Relaxed structures: ScTeI

In a sheet of ScTeI, one Te atom in 12 was replaced by P, S or Bi. All runs used one cell of 36 atoms, in which the atoms and the in-plane lattice relaxed.

A sheet of ScTeI, relaxed in r2SCAN:
36
Lattice="12.3366 0 0 0 11.6676 0 0 0 19.3267" pbc="T T F"
I 0 2.917 6.484
I 4.112 2.917 6.484
I 8.224 2.917 6.484
I 0 8.751 6.484
I 4.112 8.751 6.484
I 8.224 8.751 6.484
Sc 2.056 2.917 8.531
Sc 6.168 2.917 8.531
Sc 10.28 2.917 8.531
Sc 2.056 8.751 8.531
Sc 6.168 8.751 8.531
Sc 10.28 8.751 8.531
Te 2.056 0 8.724
Te 6.168 0 8.724
Te 10.28 0 8.724
Te 2.056 5.834 8.724
Te 6.168 5.834 8.724
Te 10.28 5.834 8.724
Te 0 2.917 10.603
Te 4.112 2.917 10.603
Te 8.224 2.917 10.603
Te 0 8.751 10.603
Te 4.112 8.751 10.603
Te 8.224 8.751 10.603
Sc 0 0 10.796
Sc 4.112 0 10.796
Sc 8.224 0 10.796
Sc 0 5.834 10.796
Sc 4.112 5.834 10.796
Sc 8.224 5.834 10.796
I 2.056 0 12.843
I 6.168 0 12.843
I 10.28 0 12.843
I 2.056 5.834 12.843
I 6.168 5.834 12.843
I 10.28 5.834 12.843

A sheet of ScTeI, relaxed in PBEsol:
36
Lattice="12.0958 0 0 0 11.5115 0 0 0 19.3267" pbc="T T F"
I 0 2.878 6.543
I 4.032 2.878 6.543
I 8.064 2.878 6.543
I 0 8.634 6.543
I 4.032 8.634 6.543
I 8.064 8.634 6.543
Sc 2.016 2.878 8.581
Sc 6.048 2.878 8.581
Sc 10.08 2.878 8.581
Sc 2.016 8.634 8.581
Sc 6.048 8.634 8.581
Sc 10.08 8.634 8.581
Te 2.016 0 8.675
Te 6.048 0 8.675
Te 10.08 0 8.675
Te 2.016 5.756 8.675
Te 6.048 5.756 8.675
Te 10.08 5.756 8.675
Sc 0 0 10.745
Sc 4.032 0 10.745
Sc 8.064 0 10.745
Te 0 2.878 10.652
Te 4.032 2.878 10.652
Te 8.064 2.878 10.652
Sc 0 5.756 10.745
Sc 4.032 5.756 10.745
Sc 8.064 5.756 10.745
Te 0 8.634 10.652
Te 4.032 8.634 10.652
Te 8.064 8.634 10.652
I 2.016 0 12.783
I 6.048 0 12.783
I 10.08 0 12.783
I 2.016 5.756 12.783
I 6.048 5.756 12.783
I 10.08 5.756 12.783

P substituting for Te in a sheet of ScTeI, 1 in 12, relaxed in r2SCAN:
36
Lattice="12.1377 0 0 0 11.5933 0 0 0 19.3267" pbc="T T F"
I 0 2.898 6.371
I 4.019 2.898 6.459
I 8.119 2.898 6.459
I 0 8.695 6.462
I 4.04 8.695 6.5
I 8.098 8.695 6.5
Sc 6.069 2.898 8.446
Sc 1.895 2.898 8.548
Sc 10.242 2.898 8.548
Sc 6.069 8.695 8.537
Sc 1.976 8.695 8.56
Sc 10.162 8.695 8.56
Te 2.043 5.801 8.702
Te 6.069 5.811 8.738
Te 10.095 5.801 8.702
Te 2.043 11.589 8.702
Te 6.069 11.579 8.738
Te 10.095 11.589 8.702
P 0 2.898 10.314
Te 4.053 2.898 10.578
Te 8.085 2.898 10.578
Te 0 8.695 10.666
Te 4.026 8.695 10.672
Te 8.112 8.695 10.672
Sc 4.03 0.03 10.846
Sc 8.108 0.03 10.846
Sc 0 0.333 10.764
Sc 0 5.464 10.764
Sc 4.03 5.767 10.846
Sc 8.108 5.767 10.846
I 6.069 0.002 12.896
I 1.994 0.134 12.864
I 10.144 0.134 12.864
I 1.994 5.663 12.864
I 10.144 5.663 12.864
I 6.069 5.794 12.896

P substituting for Te in a sheet of ScTeI, 1 in 12, relaxed in PBEsol:
36
Lattice="11.882 0 0 0 11.4482 0 0 0 19.3267" pbc="T T F"
I 0 2.862 6.436
I 3.931 2.862 6.527
I 7.951 2.862 6.527
I 0 8.586 6.518
I 3.956 8.586 6.556
I 7.926 8.586 6.556
Sc 5.941 2.862 8.515
Sc 1.861 2.862 8.602
Sc 10.021 2.862 8.602
Sc 1.938 8.586 8.608
Sc 5.941 8.586 8.593
Sc 9.944 8.586 8.608
Te 1.999 5.73 8.651
Te 5.941 5.738 8.681
Te 9.883 5.73 8.651
Te 1.999 11.442 8.651
Te 5.941 11.435 8.681
Te 9.883 11.442 8.651
P 0 2.862 10.366
Te 3.964 2.862 10.639
Te 7.918 2.862 10.639
Sc 0 0.304 10.722
Sc 0 5.421 10.722
Te 0 8.586 10.706
Te 3.941 8.586 10.717
Te 7.941 8.586 10.717
Sc 3.945 0.027 10.786
Sc 7.937 0.027 10.786
Sc 3.945 5.697 10.786
Sc 7.937 5.697 10.786
I 1.952 0.096 12.807
I 9.93 0.096 12.807
I 1.952 5.628 12.807
I 9.93 5.628 12.807
I 5.941 5.731 12.831
I 5.941 11.441 12.831

S substituting for Te in a sheet of ScTeI, 1 in 12, relaxed in r2SCAN:
36
Lattice="12.2805 0 0 0 11.5673 0 0 0 19.3267" pbc="T T F"
I 0 2.892 6.422
I 4.059 2.892 6.489
I 8.221 2.892 6.489
I 0 8.675 6.507
I 4.086 8.675 6.541
I 8.195 8.675 6.541
Sc 6.14 2.892 8.49
Sc 1.965 2.892 8.553
Sc 10.315 2.892 8.553
Sc 2.009 8.675 8.592
Sc 6.14 8.675 8.579
Sc 10.272 8.675 8.592
Te 2.051 0.012 8.717
Te 10.23 0.012 8.717
Te 2.051 5.772 8.717
Te 6.14 5.786 8.739
Te 10.23 5.772 8.717
Te 6.14 11.565 8.739
S 0 2.892 10.247
Te 4.085 2.892 10.573
Te 8.196 2.892 10.573
Sc 0 0.235 10.748
Sc 0 5.548 10.748
Te 0 8.675 10.66
Te 4.074 8.675 10.669
Te 8.206 8.675 10.669
Sc 4.09 0.013 10.814
Sc 8.19 0.013 10.814
Sc 4.09 5.771 10.814
Sc 8.19 5.771 10.814
I 2.005 0.178 12.827
I 10.276 0.178 12.827
I 2.005 5.605 12.827
I 10.276 5.605 12.827
I 6.14 0.029 12.868
I 6.14 5.755 12.868

S substituting for Te in a sheet of ScTeI, 1 in 12, relaxed in PBEsol:
36
Lattice="12.0427 0 0 0 11.4169 0 0 0 19.3267" pbc="T T F"
I 0 2.854 6.485
I 3.981 2.854 6.551
I 8.062 2.854 6.551
I 0 8.563 6.564
I 4.006 8.563 6.598
I 8.036 8.563 6.598
Sc 6.021 2.854 8.546
Sc 1.931 2.854 8.605
Sc 10.111 2.854 8.605
Sc 1.972 8.563 8.639
Sc 6.021 8.563 8.631
Sc 10.071 8.563 8.639
Te 2.012 0.009 8.668
Te 10.031 0.009 8.668
Te 2.012 5.699 8.668
Te 6.021 5.712 8.686
Te 10.031 5.699 8.668
Te 6.021 11.413 8.686
S 0 2.854 10.287
Te 4.008 2.854 10.626
Te 8.034 2.854 10.626
Sc 0 0.221 10.708
Sc 0 5.488 10.708
Te 0 8.563 10.702
Te 3.996 8.563 10.715
Te 8.047 8.563 10.715
Sc 4.01 0.01 10.759
Sc 8.032 0.01 10.759
Sc 4.01 5.699 10.759
Sc 8.032 5.699 10.759
I 6.021 0.024 12.804
I 1.968 0.153 12.773
I 10.075 0.153 12.773
I 1.968 5.555 12.773
I 10.075 5.555 12.773
I 6.021 5.685 12.804

Bi substituting for Te in a sheet of ScTeI, 1 in 12, relaxed in r2SCAN:
36
Lattice="12.2042 0 0 0 11.6933 0 0 0 19.3267" pbc="T T F"
I 0 2.923 6.398
I 0 8.77 6.443
I 4.07 8.77 6.449
I 8.134 8.77 6.449
I 4.087 2.923 6.478
I 8.118 2.923 6.478
Sc 1.99 2.923 8.476
Sc 6.102 2.923 8.542
Sc 10.214 2.923 8.476
Sc 2.022 8.77 8.509
Sc 6.102 8.77 8.497
Sc 10.182 8.77 8.509
Te 2.044 0.004 8.708
Te 6.102 0.012 8.727
Te 10.16 0.004 8.708
Te 2.044 5.843 8.708
Te 6.102 5.835 8.727
Te 10.16 5.843 8.708
Te 3.997 2.923 10.634
Te 8.208 2.923 10.634
Te 0 8.77 10.588
Te 4.075 8.77 10.588
Te 8.13 8.77 10.588
Bi 0 2.923 10.799
Sc 0 5.854 10.802
Sc 4.06 5.859 10.812
Sc 8.144 5.859 10.812
Sc 0 11.686 10.802
Sc 4.06 11.681 10.812
Sc 8.144 11.681 10.812
I 6.102 0.009 12.861
I 6.102 5.837 12.861
I 2.045 5.913 12.871
I 10.16 5.913 12.871
I 2.045 11.627 12.871
I 10.16 11.627 12.871

Bi substituting for Te in a sheet of ScTeI, 1 in 12, relaxed in PBEsol:
36
Lattice="11.9456 0 0 0 11.5467 0 0 0 19.3267" pbc="T T F"
I 0 2.887 6.46
I 3.997 2.887 6.543
I 7.949 2.887 6.543
I 0 8.66 6.502
I 3.985 8.66 6.506
I 7.961 8.66 6.506
Sc 1.946 2.887 8.537
Sc 10 2.887 8.537
Sc 5.973 8.66 8.547
Sc 5.973 2.887 8.599
Sc 1.979 8.66 8.561
Sc 9.966 8.66 8.561
Te 2.004 0.001 8.653
Te 5.973 0.01 8.674
Te 9.941 0.001 8.653
Te 2.004 5.772 8.653
Te 5.973 5.763 8.674
Te 9.941 5.772 8.653
Te 0 8.66 10.644
Te 3.988 8.66 10.643
Te 7.957 8.66 10.643
Te 3.913 2.887 10.688
Te 8.033 2.887 10.688
Sc 0 5.785 10.741
Sc 0 11.535 10.741
Bi 0 2.887 10.845
Sc 3.974 5.787 10.76
Sc 7.971 5.787 10.76
Sc 3.974 11.533 10.76
Sc 7.971 11.533 10.76
I 5.973 0.009 12.804
I 1.998 5.83 12.809
I 5.973 5.765 12.804
I 9.948 5.83 12.809
I 1.998 11.49 12.809
I 9.948 11.49 12.809
